Relaxed point defects in Sr2ZnO3 (Immm)

Each is one defect in a periodic cell, named by the atoms that it adds and removes. Nearby atoms may have rearranged, and its site needn't be the most stable one. Unless it was free, the lattice is the bulk crystal's, which may come from another functional.

One interstitial He atom (HeO12Sr8Zn4), relaxed in r2SCAN with the lattice free:
25
Lattice="1.7673 -1.9796 -6.4891 -0.0004 7.9181 0 7.0621 3.9588 -0.0017" pbc="T T T"
Sr 3.584 0.052 -4.585
Sr 3.59 4.004 -4.6
Sr 7.132 3.983 -4.561
Sr 7.118 7.99 -4.55
O 1.651 2.033 -4.495
O 5.296 2.025 -4.486
O 5.202 5.99 -4.538
O 1.726 5.981 -4.437
O 3.526 4.002 -2.127
O 7.025 4.019 -2.099
O 3.438 7.972 -2.072
Sr 1.815 2.03 -1.977
Sr 1.83 5.984 -1.968
Sr 5.353 5.964 -2.038
O 6.944 7.955 -2.046
Sr 5.364 9.968 -2.018
He 1.828 4.017 -0.058
Zn 3.841 4.006 -0.054
O 3.815 5.971 -0.062
Zn 3.624 7.97 -0.055
Zn 0.035 0.049 -0.032
O 0.182 2.007 -0.023
O 0.157 6.009 -0.035
Zn 6.868 7.965 -0.031
O 3.804 9.963 -0.048
